Relaxed structures: P63/mmc Nb2AlC(0001) on Fm-3m TiN(100)

12 cells of Nb2AlC(0001) on 11 of TiN(100), with [11-20] along [01-2]; the film is strained by +2.3% and −3.4% in the plane and +0.7% along its normal. The learned potential PET-MAD placed the film on the substrate, for up to three pairs of terminations. DFT then relaxed up to 6 Å on each side of the interface, with the rest of the substrate held and the rest of the film rigid, and the same atoms of each slab alone.

The interface (24 Al, 24 C, 66 N, 48 Nb and 66 Ti atoms), relaxed in r2SCAN+rVV10:
228
Lattice="2.9929 8.9787 0 -8.9787 5.9858 0 0 0 38.4" pbc="T T F"
N -2.991 2.993 6.88
N 0.001 2.993 6.88
N -8.977 5.985 6.88
N -5.984 5.985 6.88
N -2.991 5.985 6.88
N 0.001 5.985 6.88
N -5.984 8.978 6.88
N -2.991 8.978 6.88
N 0.001 8.978 6.88
N -5.984 11.971 6.88
N -2.991 11.971 6.88
Ti -1.496 1.494 7.062
Ti -4.489 4.487 7.062
Ti -1.496 4.487 7.062
Ti 1.497 4.487 7.062
Ti -7.482 7.48 7.062
Ti -4.489 7.48 7.062
Ti -1.496 7.48 7.062
Ti 1.497 7.48 7.062
Ti -4.489 10.473 7.062
Ti -1.496 10.473 7.062
Ti -4.489 13.466 7.062
N -1.497 1.495 9.043
N -4.49 4.488 9.043
N -1.497 4.488 9.043
N 1.496 4.488 9.043
N -7.482 7.481 9.043
N -4.49 7.481 9.043
N -1.497 7.481 9.043
N 1.496 7.481 9.043
N -4.49 10.473 9.043
N -1.497 10.473 9.043
N -4.49 13.466 9.043
Ti -2.995 2.991 9.063
Ti -0.002 2.991 9.063
Ti -5.988 5.984 9.063
Ti -2.995 5.984 9.063
Ti -0.002 5.984 9.063
Ti -5.988 8.977 9.063
Ti -2.995 8.977 9.063
Ti -0.002 8.977 9.063
Ti 2.991 8.977 9.063
Ti -5.988 11.97 9.063
Ti -2.995 11.97 9.063
Ti -1.499 1.496 11.143
Ti -4.492 4.489 11.143
Ti -1.499 4.489 11.143
Ti 1.494 4.489 11.143
Ti -7.485 7.482 11.143
Ti -4.492 7.482 11.143
Ti -1.499 7.482 11.143
Ti 1.494 7.482 11.143
Ti -4.492 10.475 11.143
Ti -1.499 10.475 11.143
Ti -4.492 13.468 11.143
N -2.993 2.992 11.173
N 0 2.992 11.173
N -5.986 5.984 11.173
N -2.993 5.984 11.173
N -0.001 5.984 11.173
N -5.986 8.977 11.173
N -2.993 8.977 11.173
N 0 8.977 11.173
N 2.992 8.977 11.173
N -5.986 11.97 11.173
N -2.993 11.97 11.173
N 1.493 4.489 13.245
N 1.5 7.481 13.244
Ti 0.001 0 13.284
N -1.499 1.492 13.262
Ti -2.996 2.991 13.294
Ti 0.003 2.996 13.286
N -4.49 4.488 13.27
N -1.498 4.486 13.257
Ti -5.973 5.996 13.293
Ti -2.989 5.989 13.289
Ti 0 5.991 13.267
N -7.484 7.484 13.261
N -4.492 7.482 13.264
N -1.499 7.478 13.254
Ti -5.985 8.986 13.288
Ti -3.006 8.964 13.293
Ti -0.004 8.961 13.288
N -4.492 10.478 13.254
N -1.5 10.471 13.263
Ti -5.992 11.963 13.263
Ti -3.003 11.976 13.291
N -4.489 13.474 13.252
N -0.009 5.97 15.344
Ti 1.515 7.505 15.347
Ti -1.501 10.461 15.32
N -5.98 11.988 15.347
Ti -1.514 1.483 15.392
N -3.009 2.972 15.371
N -0.01 2.983 15.356
Ti -1.519 4.437 15.383
Ti -4.492 4.465 15.413
Ti 1.487 4.486 15.35
N -8.968 5.999 15.353
N -5.975 5.996 15.364
N -2.993 5.967 15.366
Ti -7.488 7.5 15.381
Ti -4.503 7.485 15.377
Ti -1.493 7.476 15.377
N -5.987 8.99 15.364
N -2.99 8.98 15.408
N -0.006 8.969 15.368
Ti -4.477 10.495 15.373
N -2.993 11.974 15.373
Ti -4.46 13.498 15.367
Ti -3.066 2.894 17.408
Ti -0.023 3.022 17.382
Ti -2.878 5.924 17.398
Ti -8.927 5.974 17.376
Ti 0.046 5.975 17.373
Ti -5.9 6.067 17.399
Ti 0.01 8.826 17.403
Ti -3.049 8.897 17.413
Ti -6.006 9.143 17.388
Ti -6.021 12.017 17.381
Ti -3.105 12.021 17.413
N -1.555 4.378 17.518
N 1.448 4.509 17.508
N 1.557 7.496 17.5
N -4.43 13.568 17.509
N -1.457 7.394 17.552
N -4.528 10.557 17.554
N -1.507 1.462 17.742
N -4.476 4.465 17.713
N -7.478 7.545 17.727
N -4.486 7.504 17.776
N -1.556 10.377 18.148
Nb 0.058 1.527 19.75
Nb -1.804 3.988 19.731
Nb 1.151 4.581 19.727
Nb -7.04 5.139 19.789
Nb -4.047 6.046 19.824
Nb -1.002 6.934 19.805
Nb 1.937 7.544 19.75
Nb -5.961 8.108 19.835
Nb 0.094 9.963 19.812
Nb -4.885 11.169 19.823
Nb -1.854 12.063 19.809
Nb -2.797 9.194 20.038
C -1.569 2.158 21.018
C -3.559 4.354 21.041
C -0.566 5.134 21.021
C -8.635 5.76 21.049
C -7.595 8.775 21.007
C -6.581 11.79 21.034
C -5.672 6.467 21.125
C -2.66 7.334 21.063
C 0.367 8.111 21.064
C -4.623 9.474 21.065
C -3.611 12.505 21.078
C -1.531 10.389 21.189
Nb -3.236 2.626 22.332
Nb -0.271 3.335 22.267
Nb -5.279 4.782 22.327
Nb -2.275 5.59 22.294
Nb 0.703 6.325 22.285
Nb -7.323 7.031 22.311
Nb -4.3 7.784 22.343
Nb 1.692 9.33 22.297
Nb -6.295 10.023 22.288
Nb -5.309 13.01 22.299
Nb -1.268 8.574 22.367
Nb -3.29 10.809 22.366
Al 0.004 1.561 24.564
Al -1.991 3.806 24.564
Al 1.002 4.554 24.564
Al -6.979 5.302 24.564
Al -3.986 6.051 24.564
Al -0.993 6.799 24.564
Al 1.999 7.547 24.564
Al -5.982 8.295 24.564
Al -2.989 9.043 24.564
Al 0.004 9.792 24.564
Al -4.984 11.288 24.564
Al -1.991 12.036 24.564
Nb -3.309 2.566 26.808
Nb -0.316 3.314 26.808
Nb -5.305 4.81 26.808
Nb -2.312 5.559 26.808
Nb 0.681 6.307 26.808
Nb -7.3 7.055 26.808
Nb -4.307 7.803 26.808
Nb -1.314 8.552 26.808
Nb 1.679 9.3 26.808
Nb -6.302 10.048 26.808
Nb -3.309 10.796 26.808
Nb -5.305 13.041 26.808
C -1.637 2.069 28.067
C -3.632 4.314 28.067
C -0.639 5.062 28.067
C -8.62 5.81 28.067
C -5.627 6.559 28.067
C -2.634 7.307 28.067
C 0.359 8.055 28.067
C -7.622 8.803 28.067
C -4.63 9.551 28.067
C -1.637 10.3 28.067
C -6.625 11.796 28.067
C -3.632 12.544 28.067
Nb 0.039 1.571 29.311
Nb -1.957 3.815 29.311
Nb 1.036 4.564 29.311
Nb -6.945 5.312 29.311
Nb -3.952 6.06 29.311
Nb -0.959 6.808 29.311
Nb 2.034 7.556 29.311
Nb -5.947 8.305 29.311
Nb -2.954 9.053 29.311
Nb 0.039 9.801 29.311
Nb -4.95 11.298 29.311
Nb -1.957 12.046 29.311
Al -3.259 2.577 31.538
Al -0.266 3.326 31.538
Al -5.254 4.822 31.538
Al -2.261 5.57 31.538
Al 0.732 6.318 31.538
Al -7.249 7.067 31.538
Al -4.256 7.815 31.538
Al -1.263 8.563 31.538
Al 1.729 9.311 31.538
Al -6.252 10.06 31.538
Al -3.259 10.808 31.538
Al -5.254 13.053 31.538

The strained slab of P63/mmc Nb2AlC(0001) alone (24 Al, 24 C and 48 Nb atoms), relaxed in r2SCAN+rVV10:
96
Lattice="2.9929 8.9787 0 -8.9787 5.9858 0 0 0 25.6" pbc="T T F"
Nb 0.107 1.576 6.931
Nb -1.888 3.821 6.931
Nb 1.105 4.569 6.931
Nb -6.876 5.317 6.931
Nb -3.883 6.065 6.931
Nb -0.89 6.814 6.931
Nb 2.103 7.562 6.931
Nb -5.878 8.31 6.931
Nb -2.885 9.058 6.931
Nb 0.108 9.807 6.931
Nb -4.881 11.303 6.931
Nb -1.888 12.051 6.931
C -1.583 2.071 8.125
C -3.579 4.315 8.125
C -0.586 5.064 8.125
C -8.567 5.811 8.125
C -5.574 6.56 8.125
C -2.581 7.308 8.125
C 0.412 8.056 8.125
C -7.569 8.805 8.125
C -4.577 9.553 8.125
C -1.583 10.301 8.125
C -6.572 11.798 8.125
C -3.579 12.546 8.125
Nb -3.268 2.566 9.402
Nb -0.276 3.315 9.402
Nb -5.264 4.811 9.402
Nb -2.271 5.559 9.402
Nb 0.722 6.308 9.402
Nb -7.259 7.056 9.402
Nb -4.266 7.804 9.402
Nb -1.273 8.552 9.402
Nb 1.72 9.3 9.402
Nb -6.261 10.049 9.402
Nb -3.268 10.797 9.402
Nb -5.264 13.042 9.402
Al 0.028 1.557 11.66
Al -1.967 3.802 11.66
Al 1.026 4.55 11.66
Al -6.955 5.298 11.66
Al -3.962 6.046 11.66
Al -0.97 6.795 11.66
Al 2.023 7.543 11.66
Al -5.958 8.291 11.66
Al -2.965 9.039 11.66
Al 0.028 9.788 11.66
Al -4.96 11.284 11.66
Al -1.967 12.032 11.66
Nb -3.285 2.562 13.903
Nb -0.292 3.31 13.903
Nb -5.281 4.806 13.903
Nb -2.288 5.554 13.903
Nb 0.705 6.303 13.903
Nb -7.276 7.051 13.903
Nb -4.283 7.799 13.903
Nb -1.29 8.547 13.903
Nb 1.703 9.295 13.903
Nb -6.278 10.044 13.903
Nb -3.285 10.792 13.903
Nb -5.281 13.037 13.903
C -1.613 2.065 15.163
C -3.608 4.31 15.163
C -0.615 5.058 15.163
C -8.596 5.806 15.163
C -5.603 6.554 15.163
C -2.61 7.303 15.163
C 0.383 8.051 15.163
C -7.599 8.799 15.163
C -4.606 9.547 15.163
C -1.613 10.295 15.163
C -6.601 11.792 15.163
C -3.608 12.54 15.163
Nb 0.062 1.567 16.406
Nb -1.933 3.811 16.406
Nb 1.06 4.559 16.406
Nb -6.921 5.308 16.406
Nb -3.928 6.056 16.406
Nb -0.935 6.804 16.406
Nb 2.058 7.552 16.406
Nb -5.923 8.3 16.406
Nb -2.93 9.049 16.406
Nb 0.062 9.797 16.406
Nb -4.926 11.293 16.406
Nb -1.933 12.042 16.406
Al -3.235 2.573 18.634
Al -0.242 3.321 18.634
Al -5.23 4.818 18.634
Al -2.237 5.566 18.634
Al 0.756 6.314 18.634
Al -7.226 7.062 18.634
Al -4.232 7.811 18.634
Al -1.24 8.559 18.634
Al 1.753 9.307 18.634
Al -6.228 10.055 18.634
Al -3.235 10.804 18.634
Al -5.23 13.048 18.634
